Relaxed structures from a DFT study of interstitial Ni in GaAs (F-43m)

They can include metastable forms and reference structures, such as a clean host or a free molecule. Learned potentials proposed many of the starting structures, and made any amorphous part.

A periodic cell (As108Ga108Ni), relaxed in HSE06:
217
Lattice="0 0 -17.0037 17.0042 0 0 0 -17.0043 0" pbc="T T T"
Ga 5.686 -11.333 -16.995
Ga 2.838 -8.485 -16.995
Ni 0.632 -13.538 -16.372
As 1.419 -15.653 -15.585
As 7.086 -15.588 -15.588
As 12.739 -15.597 -15.591
As 4.273 -12.75 -15.584
As 9.919 -12.753 -15.587
As 15.521 -12.749 -15.587
As 1.42 -9.897 -15.584
As 7.094 -9.912 -15.581
As 12.755 -9.919 -15.584
As 4.258 -7.076 -15.581
As 9.92 -7.084 -15.586
As 15.586 -7.084 -15.588
As 1.417 -4.251 -15.587
As 7.087 -4.251 -15.586
As 12.748 -4.256 -15.587
As 4.252 -1.416 -15.585
As 9.914 -1.422 -15.587
As 15.577 -1.431 -15.591
Ga 5.685 -14.162 -14.166
Ga 11.337 -14.17 -14.171
Ga 2.821 -11.35 -14.183
Ga 8.509 -11.333 -14.166
Ga 0.009 -8.485 -14.166
Ga 5.667 -8.504 -14.165
Ga 11.337 -8.501 -14.169
Ga 2.838 -5.662 -14.166
Ga 8.501 -5.67 -14.168
Ga 14.171 -5.667 -14.169
Ga 0.001 -2.834 -14.171
Ga 5.671 -2.834 -14.17
Ga 11.333 -2.837 -14.17
Ga 8.504 0 -14.17
Ga 14.162 -0.008 -14.181
Ga 2.869 -17.001 -14.134
Ga 16.999 -14.176 -14.122
Ga 14.175 -11.302 -14.133
As 9.92 -15.585 -12.753
As 15.574 -15.599 -12.754
As 12.754 -12.751 -12.752
As 4.243 -9.927 -12.761
As 7.084 -7.086 -12.751
As 12.755 -7.084 -12.752
As 9.918 -4.253 -12.752
As 15.589 -4.25 -12.753
As 1.419 -1.416 -12.752
As 7.086 -1.415 -12.752
As 12.75 -1.419 -12.754
As 4.267 -15.568 -12.737
As 1.42 -12.75 -12.731
As 7.094 -12.747 -12.746
As 9.923 -9.916 -12.749
As 15.607 -9.903 -12.736
As 1.423 -7.076 -12.746
As 4.254 -4.247 -12.749
Ga 2.838 -14.162 -11.319
Ga 8.506 -14.17 -11.332
Ga 14.169 -14.17 -11.336
Ga 0.009 -11.333 -11.318
Ga 5.667 -11.332 -11.337
Ga 11.337 -11.336 -11.333
Ga 2.838 -8.504 -11.337
Ga 8.503 -8.501 -11.334
Ga 14.171 -8.496 -11.329
Ga 0.001 -5.665 -11.332
Ga 5.67 -5.668 -11.334
Ga 11.337 -5.668 -11.335
Ga 2.834 -2.834 -11.333
Ga 8.502 -2.834 -11.335
Ga 14.17 -2.835 -11.337
Ga 0 -0.001 -11.337
Ga 5.675 0 -11.329
Ga 11.336 -0.001 -11.337
As 1.416 -15.588 -9.918
As 7.089 -15.586 -9.915
As 12.751 -15.587 -9.92
As 9.919 -12.752 -9.917
As 15.586 -12.754 -9.917
As 4.258 -12.747 -9.91
As 1.423 -9.912 -9.91
As 7.085 -9.917 -9.919
As 12.755 -9.919 -9.918
As 4.253 -7.086 -9.92
As 9.92 -7.084 -9.918
As 15.589 -7.081 -9.914
As 1.418 -4.251 -9.917
As 7.086 -4.25 -9.918
As 12.753 -4.251 -9.919
As 4.252 -1.415 -9.918
As 9.919 -1.417 -9.919
As 15.587 -1.418 -9.92
Ga -0.001 -14.172 -8.501
Ga 5.672 -14.17 -8.498
Ga 11.334 -14.172 -8.503
Ga 2.838 -11.333 -8.495
Ga 8.501 -11.335 -8.503
Ga 14.171 -11.337 -8.5
Ga 0.001 -8.499 -8.498
Ga 5.67 -8.501 -8.501
Ga 11.337 -8.502 -8.502
Ga 2.835 -5.67 -8.503
Ga 8.503 -5.668 -8.501
Ga 14.169 -5.666 -8.5
Ga -0.001 -2.836 -8.503
Ga 5.669 -2.834 -8.501
Ga 11.336 -2.835 -8.503
Ga 2.834 0 -8.5
Ga 8.504 -0.001 -8.5
Ga 14.168 -0.002 -8.504
As 4.251 -15.585 -7.084
As 9.919 -15.588 -7.085
As 15.584 -15.59 -7.089
As 1.417 -12.753 -7.085
As 7.087 -12.752 -7.085
As 12.748 -12.753 -7.089
As 4.254 -9.916 -7.081
As 9.918 -9.918 -7.086
As 15.589 -9.919 -7.084
As 1.418 -7.084 -7.084
As 7.086 -7.084 -7.084
As 12.753 -7.085 -7.085
As 4.252 -4.253 -7.086
As 9.919 -4.251 -7.085
As 15.586 -4.25 -7.085
As 1.417 -1.422 -7.09
As 7.085 -1.417 -7.085
As 12.752 -1.418 -7.087
Ga 2.832 -14.17 -5.667
Ga 8.501 -14.172 -5.67
Ga 14.162 -14.174 -5.677
Ga 0.001 -11.339 -5.667
Ga 5.671 -11.336 -5.667
Ga 11.334 -11.337 -5.67
Ga 2.834 -8.501 -5.667
Ga 8.502 -8.502 -5.667
Ga 14.17 -8.504 -5.668
Ga -0.001 -5.67 -5.67
Ga 5.669 -5.668 -5.667
Ga 11.336 -5.669 -5.668
Ga 2.834 -2.837 -5.671
Ga 8.501 -2.835 -5.668
Ga 14.168 -2.835 -5.668
Ga 5.667 -0.001 -5.668
Ga 11.335 -0.003 -5.669
Ga 17.001 -0.009 -5.677
As 1.412 -15.597 -4.265
As 7.084 -15.587 -4.253
As 12.75 -15.591 -4.254
As 4.252 -12.751 -4.25
As 9.915 -12.753 -4.256
As 15.577 -12.758 -4.265
As 12.751 -9.92 -4.254
As 9.919 -7.085 -4.251
As 15.587 -7.086 -4.253
As 1.417 -4.256 -4.256
As 7.085 -4.251 -4.251
As 12.752 -4.253 -4.252
As 4.25 -1.419 -4.254
As 9.917 -1.418 -4.252
As 15.584 -1.419 -4.253
As 1.42 -9.919 -4.249
As 7.086 -9.919 -4.249
As 4.252 -7.084 -4.249
Ga 16.995 -14.18 -2.858
Ga 5.668 -14.17 -2.835
Ga 11.328 -14.174 -2.843
Ga 2.87 -11.302 -2.829
Ga 8.504 -11.337 -2.833
Ga 14.163 -11.348 -2.842
Ga 0.001 -8.503 -2.836
Ga 5.675 -8.496 -2.833
Ga 11.336 -8.504 -2.834
Ga 2.834 -5.667 -2.833
Ga 8.504 -5.666 -2.835
Ga 14.168 -5.671 -2.836
Ga 5.667 -2.835 -2.834
Ga 11.336 -2.835 -2.836
Ga 17.001 -2.843 -2.843
Ga 2.823 -0.008 -2.842
Ga 8.499 -0.002 -2.836
Ga 14.171 0 -2.833
As 1.417 -12.749 -1.483
As 4.25 -15.599 -1.43
As 9.915 -15.59 -1.42
As 15.588 -15.587 -1.416
As 7.087 -12.754 -1.418
As 12.739 -12.758 -1.427
As 4.268 -9.903 -1.397
As 9.92 -9.919 -1.415
As 15.574 -9.918 -1.43
As 1.416 -7.084 -1.418
As 7.09 -7.081 -1.415
As 12.751 -7.086 -1.417
As 4.251 -4.25 -1.415
As 9.919 -4.25 -1.418
As 15.584 -4.255 -1.42
As 1.412 -1.431 -1.427
As 7.084 -1.418 -1.418
As 12.751 -1.419 -1.42
Ga 2.881 -14.176 -0.005
Ga 8.503 -14.172 -0.001
Ga 14.146 -14.18 -0.009
Ga 11.337 -11.339 0.001
Ga 16.998 -11.287 -0.006
Ga 8.506 -8.499 0.001
Ga 14.168 -8.503 0.001
Ga -0.001 -5.667 -0.001
Ga 5.672 -5.665 0.001
Ga 11.334 -5.67 -0.001
Ga 2.832 -2.834 0.001
Ga 8.501 -2.836 -0.001
Ga 14.162 -2.843 -0.003
Ga 5.667 -0.001 0
Ga 11.327 -0.009 -0.003
Ga 16.995 -0.025 -0.009

A periodic cell (As108Ga108Ni, charge +1, net moment 1 μB), relaxed in HSE06:
217
Lattice="0 0 -17.0037 17.0042 0 0 0 -17.0043 0" pbc="T T T"
Ga 5.655 -16.992 -16.991
Ga 17.001 -17.001 -17.001
Ga 2.824 -14.161 -16.994
Ga 8.491 -14.155 -16.987
Ga 5.68 -5.684 -16.986
Ga 11.347 -5.679 -16.993
Ga 2.815 -2.822 -16.984
Ga 8.517 -2.848 -16.989
Ga 14.175 -2.838 -17
Ga 11.357 -0.013 -16.983
As 1.414 -15.587 -15.585
As 7.084 -15.586 -15.58
As 12.76 -15.584 -15.58
As 15.587 -12.752 -15.587
As 4.251 -12.75 -15.586
As 9.921 -12.747 -15.583
As 1.416 -9.919 -15.587
As 7.085 -9.919 -15.594
As 12.754 -9.919 -15.587
As 4.249 -7.091 -15.583
As 9.919 -7.089 -15.586
As 15.587 -7.086 -15.586
As 1.411 -4.255 -15.58
As 7.086 -4.253 -15.58
As 12.756 -4.252 -15.584
As 4.251 -1.417 -15.58
As 9.92 -1.417 -15.58
As 15.587 -1.417 -15.586
Ga 2.831 -17.001 -14.166
Ga -0.002 -14.169 -14.168
Ga 5.666 -14.165 -14.166
Ga 11.338 -14.168 -14.168
Ga 2.833 -11.335 -14.169
Ga 8.502 -11.331 -14.17
Ga 14.171 -11.336 -14.169
Ga 0 -8.503 -14.169
Ga 5.669 -8.508 -14.17
Ga 11.338 -8.504 -14.168
Ga 2.833 -5.671 -14.168
Ga 8.505 -5.675 -14.165
Ga 14.172 -5.671 -14.168
Ga 5.668 -2.836 -14.165
Ga 11.34 -2.838 -14.165
Ga 17.001 -2.834 -14.166
Ga 8.503 0.001 -14.164
Ga 14.174 -0.001 -14.166
As 4.25 -15.584 -12.753
As 9.92 -15.585 -12.753
As 15.587 -15.586 -12.753
As 1.416 -12.751 -12.754
As 12.753 -12.752 -12.753
As 7.085 -12.748 -12.753
As 4.25 -9.919 -12.754
As 9.919 -9.919 -12.753
As 15.587 -9.919 -12.753
As 1.416 -7.086 -12.753
As 7.085 -7.09 -12.753
As 12.754 -7.086 -12.753
As 4.25 -4.253 -12.753
As 9.92 -4.254 -12.752
As 15.587 -4.252 -12.753
As 1.416 -1.417 -12.753
As 7.085 -1.417 -12.753
As 12.754 -1.417 -12.753
Ga 5.667 -17.003 -11.341
Ga 11.339 -17.001 -11.34
Ga 2.833 -14.168 -11.339
Ga 8.505 -14.165 -11.34
Ga 14.172 -14.169 -11.338
Ga 0 -11.336 -11.336
Ga 5.669 -11.33 -11.336
Ga 11.337 -11.335 -11.337
Ga 2.833 -8.504 -11.337
Ga 8.502 -8.508 -11.335
Ga 14.171 -8.503 -11.336
Ga -0.001 -5.67 -11.337
Ga 5.666 -5.674 -11.34
Ga 11.338 -5.671 -11.337
Ga 2.831 -2.837 -11.34
Ga 8.503 -2.836 -11.341
Ga 14.174 -2.834 -11.339
Ga 17.001 0 -11.34
As 1.409 -15.583 -9.927
As 7.086 -15.586 -9.926
As 12.756 -15.587 -9.922
As 15.586 -12.751 -9.92
As 4.248 -12.746 -9.924
As 9.919 -12.75 -9.92
As 1.416 -9.919 -9.92
As 7.085 -9.919 -9.912
As 12.753 -9.919 -9.92
As 4.251 -7.088 -9.92
As 9.921 -7.091 -9.923
As 15.587 -7.086 -9.92
As 1.414 -4.251 -9.922
As 7.084 -4.252 -9.925
As 12.76 -4.255 -9.925
As 4.25 -1.416 -9.926
As 9.92 -1.417 -9.926
As 15.587 -1.417 -9.92
Ga 8.516 -16.991 -8.515
Ga 14.174 -17.001 -8.505
Ga 5.68 -14.153 -8.52
Ga 11.346 -14.161 -8.512
Ga 17.002 -14.167 -8.503
Ga 2.834 -11.332 -8.502
Ga 8.504 -11.338 -8.498
Ga 14.171 -11.334 -8.503
Ga -0.001 -8.504 -8.503
Ga 5.667 -8.5 -8.498
Ga 11.337 -8.506 -8.502
Ga 2.824 -5.678 -8.512
Ga 8.491 -5.684 -8.519
Ga 14.172 -5.671 -8.503
Ga 5.655 -2.847 -8.515
Ga 11.356 -2.822 -8.521
Ga 17 -2.838 -8.505
Ga 2.813 -0.012 -8.523
As 9.931 -15.587 -7.097
As 15.587 -15.584 -7.086
As 4.208 -15.548 -7.128
As 7.087 -12.761 -7.077
As 1.412 -12.746 -7.088
As 12.754 -12.75 -7.085
As 4.253 -9.921 -7.083
As 9.917 -9.917 -7.083
As 15.587 -9.919 -7.086
As 1.416 -7.088 -7.085
As 7.082 -7.077 -7.077
As 12.757 -7.091 -7.087
As 4.239 -4.251 -7.098
As 9.96 -4.287 -7.125
As 15.587 -4.254 -7.086
As 1.41 -1.416 -7.086
As 7.084 -1.416 -7.102
As 12.76 -1.417 -7.086
Ga 5.588 -16.965 -5.748
Ga 11.35 -16.992 -5.681
Ga 16.999 -17.003 -5.669
Ga 2.816 -14.153 -5.657
Ga 8.513 -14.191 -5.679
Ga 14.174 -14.165 -5.67
Ga 0 -11.33 -5.667
Ga 5.67 -11.338 -5.666
Ga 11.332 -11.339 -5.669
Ga 2.838 -8.5 -5.669
Ga 8.5 -8.501 -5.666
Ga 14.17 -8.508 -5.667
Ga 11.353 -5.684 -5.656
Ga 17.001 -5.674 -5.67
Ga 5.657 -5.647 -5.679
Ga 8.579 -2.87 -5.744
Ga 2.821 -2.847 -5.682
Ga 14.176 -2.836 -5.669
As 1.41 -15.586 -4.251
As 7.085 -15.63 -4.251
As 12.76 -15.586 -4.252
As 9.91 -12.762 -4.254
As 15.587 -12.748 -4.251
As 1.424 -9.919 -4.251
As 7.085 -9.919 -4.251
As 12.746 -9.919 -4.251
As 4.259 -7.077 -4.254
As 15.587 -7.09 -4.251
As 1.411 -4.252 -4.252
As 7.085 -4.209 -4.251
As 4.234 -1.416 -4.252
Ni 7.08 -1.411 -4.256
As 9.937 -1.417 -4.25
As 15.587 -1.417 -4.251
As 4.259 -12.761 -4.249
As 9.911 -7.077 -4.248
As 12.76 -4.253 -4.25
Ga 2.821 -16.991 -2.821
Ga 8.579 -16.969 -2.757
Ga 5.657 -14.191 -2.823
Ga 11.353 -14.155 -2.845
Ga 17 -14.165 -2.831
Ga 2.838 -11.338 -2.832
Ga 8.501 -11.338 -2.836
Ga 14.17 -11.331 -2.834
Ga 0.001 -8.508 -2.834
Ga 5.67 -8.501 -2.836
Ga 11.332 -8.501 -2.832
Ga 2.817 -5.684 -2.845
Ga 14.175 -5.674 -2.831
Ga 8.514 -5.648 -2.823
Ga 5.592 -2.87 -2.757
Ga 11.351 -2.848 -2.82
Ga 16.999 -2.836 -2.833
Ga 14.176 0.001 -2.833
As 4.239 -15.587 -1.405
As 9.96 -15.552 -1.376
As 15.587 -15.585 -1.416
As 7.082 -12.761 -1.426
As 1.416 -12.75 -1.417
As 12.757 -12.747 -1.415
As 4.253 -9.917 -1.42
As 9.917 -9.922 -1.42
As 15.587 -9.919 -1.417
As 1.413 -7.091 -1.415
As 7.088 -7.077 -1.425
As 12.754 -7.089 -1.417
As 4.211 -4.287 -1.377
As 9.932 -4.252 -1.404
As 15.588 -4.254 -1.416
As 1.411 -1.417 -1.417
As 7.086 -1.418 -1.399
As 12.76 -1.417 -1.416
Ga 14.172 -14.168 0.001
Ga -0.001 -11.335 0.001
Ga 5.667 -11.339 -0.004
Ga 11.337 -11.333 0.001
Ga 2.834 -8.506 0
Ga 8.504 -8.501 -0.004
Ga 14.172 -8.504 0.002
Ga -0.001 -5.671 0.001

A periodic cell (As108Ga108Ni), relaxed in HSE06:
217
Lattice="0 0 -17.0037 17.0042 0 0 0 -17.0043 0" pbc="T T T"
Ga 8.503 -8.508 -16.998
Ga 5.677 -5.673 -16.999
Ga 8.508 -2.84 -16.983
Ga 14.176 -2.835 -16.999
Ga 11.341 -0.009 -16.999
As 1.412 -15.583 -15.592
As 7.079 -15.584 -15.592
As 12.753 -15.585 -15.588
As 9.916 -12.751 -15.589
As 15.584 -12.75 -15.591
As 4.247 -12.749 -15.592
As 1.414 -9.916 -15.591
As 7.082 -9.92 -15.586
As 12.751 -9.918 -15.589
As 4.249 -7.084 -15.588
As 9.919 -7.084 -15.588
As 15.586 -7.083 -15.589
As 7.086 -4.258 -15.577
As 12.752 -4.251 -15.588
As 1.415 -4.248 -15.589
As 4.248 -1.411 -15.592
As 9.926 -1.418 -15.577
As 15.588 -1.414 -15.586
Ga 2.829 -17.001 -14.174
Ga 14.17 -17.002 -14.171
Ga 5.665 -14.165 -14.174
Ga 11.334 -14.168 -14.173
Ga 17.001 -14.167 -14.173
Ga 2.831 -11.333 -14.173
Ga 8.5 -11.335 -14.171
Ga 14.168 -11.334 -14.173
Ga 5.665 -8.502 -14.171
Ga 11.335 -8.5 -14.172
Ga 17.002 -8.5 -14.173
Ga 2.832 -5.665 -14.173
Ga 8.503 -5.674 -14.164
Ga 14.168 -5.667 -14.172
Ga -0.001 -2.832 -14.171
Ga 5.667 -2.83 -14.174
Ga 11.342 -2.835 -14.164
Ga 8.498 0.001 -14.174
As 4.244 -15.581 -12.761
As 9.914 -15.584 -12.758
As 15.585 -15.583 -12.755
As 12.75 -12.75 -12.757
As 1.413 -12.749 -12.757
As 7.08 -12.748 -12.757
As 4.247 -9.917 -12.755
As 9.917 -9.915 -12.757
As 15.584 -9.916 -12.757
As 1.414 -7.082 -12.757
As 7.082 -7.086 -12.752
As 12.751 -7.083 -12.755
As 9.919 -4.251 -12.753
As 4.248 -4.246 -12.758
As 15.583 -4.249 -12.757
As 1.412 -1.412 -12.757
As 7.082 -1.414 -12.756
As 12.755 -1.414 -12.752
Ga 5.661 -16.998 -11.346
Ga 11.333 -17.001 -11.341
Ga 17.002 -17 -11.338
Ga 2.83 -14.166 -11.34
Ga 8.498 -14.164 -11.343
Ga 14.167 -14.167 -11.339
Ga 5.664 -11.334 -11.338
Ga 11.334 -11.331 -11.341
Ga 17.001 -11.333 -11.34
Ga 2.831 -8.499 -11.339
Ga 8.5 -8.501 -11.338
Ga 14.168 -8.5 -11.338
Ga 5.665 -5.665 -11.341
Ga 11.335 -5.667 -11.337
Ga 16.999 -5.666 -11.341
Ga 2.828 -2.83 -11.343
Ga 8.5 -2.832 -11.34
Ga 14.169 -2.832 -11.338
As 1.414 -15.582 -9.922
As 7.076 -15.577 -9.932
As 12.748 -15.583 -9.924
As 4.246 -12.751 -9.922
As 9.914 -12.746 -9.927
As 15.583 -12.749 -9.923
As 1.413 -9.915 -9.923
As 7.08 -9.915 -9.925
As 12.75 -9.916 -9.922
As 4.247 -7.08 -9.924
As 9.916 -7.083 -9.922
As 15.584 -7.082 -9.922
As 1.409 -4.246 -9.927
As 7.083 -4.249 -9.924
As 12.751 -4.248 -9.922
As 4.241 -1.408 -9.932
As 9.917 -1.415 -9.924
As 15.583 -1.412 -9.924
Ga 2.833 -16.997 -8.504
Ga 8.491 -16.998 -8.523
Ga 14.167 -17.001 -8.508
Ga 5.661 -14.169 -8.504
Ga 11.333 -14.161 -8.512
Ga 17.001 -14.166 -8.507
Ga 2.83 -11.333 -8.507
Ga 8.498 -11.329 -8.509
Ga 14.167 -11.333 -8.506
Ga 5.665 -8.499 -8.508
Ga 11.334 -8.5 -8.504
Ga 17.001 -8.499 -8.506
Ga 2.824 -5.665 -8.512
Ga 8.499 -5.667 -8.504
Ga 14.168 -5.665 -8.504
Ga 5.662 -2.822 -8.523
Ga 11.335 -2.831 -8.504
Ga 16.998 -2.83 -8.508
As 4.256 -15.592 -7.08
As 9.895 -15.567 -7.106
As 15.58 -15.581 -7.092
As 1.414 -12.751 -7.09
As 7.076 -12.741 -7.096
As 12.748 -12.749 -7.089
As 4.244 -9.912 -7.092
As 9.914 -9.915 -7.089
As 15.585 -9.917 -7.09
As 1.412 -7.08 -7.089
As 7.079 -7.081 -7.089
As 12.752 -7.084 -7.088
As 9.929 -4.261 -7.088
As 4.231 -4.227 -7.106
As 15.583 -4.246 -7.089
As 1.405 -1.408 -7.096
As 7.079 -1.411 -7.11
As 12.749 -1.411 -7.089
Ga 11.328 -16.965 -5.707
Ga 16.995 -16.998 -5.675
Ga 2.833 -14.169 -5.676
Ga 14.167 -14.165 -5.672
Ga 8.491 -14.15 -5.675
Ga 5.661 -11.327 -5.675
Ga 11.333 -11.332 -5.671
Ga 17.002 -11.334 -5.673
Ga 2.829 -8.499 -5.672
Ga 8.498 -8.498 -5.669
Ga 14.17 -8.502 -5.671
Ga 5.629 -5.661 -5.708
Ga 11.341 -5.673 -5.66
Ga 17 -5.665 -5.671
Ga 2.814 -2.823 -5.675
Ga 8.506 -2.838 -5.719
Ga 14.166 -2.83 -5.669
Ga 5.679 -0.011 -5.657
As 1.405 -15.577 -4.261
As 7.079 -15.562 -4.257
As 12.749 -15.584 -4.257
As 4.241 -12.741 -4.261
As 9.917 -12.749 -4.254
As 15.583 -12.748 -4.256
As 1.412 -9.915 -4.256
As 7.082 -9.916 -4.255
As 12.755 -9.92 -4.255
As 4.247 -7.081 -4.257
As 9.926 -7.096 -4.25
As 15.588 -7.086 -4.255
As 7.079 -4.315 -4.257
As 12.764 -4.258 -4.25
As 1.412 -4.249 -4.254
As 4.226 -1.411 -4.257
As 9.982 -1.411 -4.257
As 15.584 -1.414 -4.255
Ni 7.864 -2.196 -3.473
Ga 2.814 -16.998 -2.846
Ga 8.506 -16.954 -2.831
Ga 11.335 -14.168 -2.838
Ga 16.997 -14.164 -2.838
Ga 5.662 -14.15 -2.846
Ga 2.828 -11.329 -2.838
Ga 8.5 -11.332 -2.836
Ga 14.169 -11.335 -2.836
Ga -0.001 -8.501 -2.836
Ga 5.667 -8.498 -2.838
Ga 11.342 -8.508 -2.834
Ga 2.832 -5.667 -2.838
Ga 8.508 -5.69 -2.829
Ga 14.176 -5.674 -2.834
Ga 5.618 -2.838 -2.831
Ga 11.358 -2.84 -2.829
Ga 17 -2.832 -2.836
Ga 14.166 0.001 -2.838
As 4.231 -15.567 -1.441
As 9.929 -15.584 -1.408
As 15.583 -15.584 -1.423
As 12.751 -12.751 -1.42
As 1.409 -12.746 -1.422
As 7.083 -12.749 -1.42
As 4.248 -9.915 -1.423
As 9.919 -9.919 -1.418
As 15.583 -9.915 -1.42
As 1.415 -7.083 -1.42
As 7.086 -7.096 -1.411
As 12.752 -7.084 -1.418
As 4.248 -4.261 -1.408
As 15.587 -4.251 -1.418
As 9.914 -4.246 -1.423
As 1.412 -1.415 -1.42
As 7.079 -1.411 -1.355
As 12.764 -1.418 -1.411
Ga 5.629 -16.965 -0.008
Ga 17 -17.001 -0.004
Ga 2.824 -14.161 -0.004
Ga 8.499 -14.168 -0.002
Ga 14.168 -14.168 -0.003
Ga 5.665 -11.332 -0.004
Ga 11.335 -11.336 -0.002
Ga 16.999 -11.331 -0.002
Ga 2.832 -8.5 -0.003
Ga 14.168 -8.5 -0.001
Ga 0 -5.667 -0.002
Ga 11.332 -5.664 -0.005
Ga 2.832 -2.831 -0.002
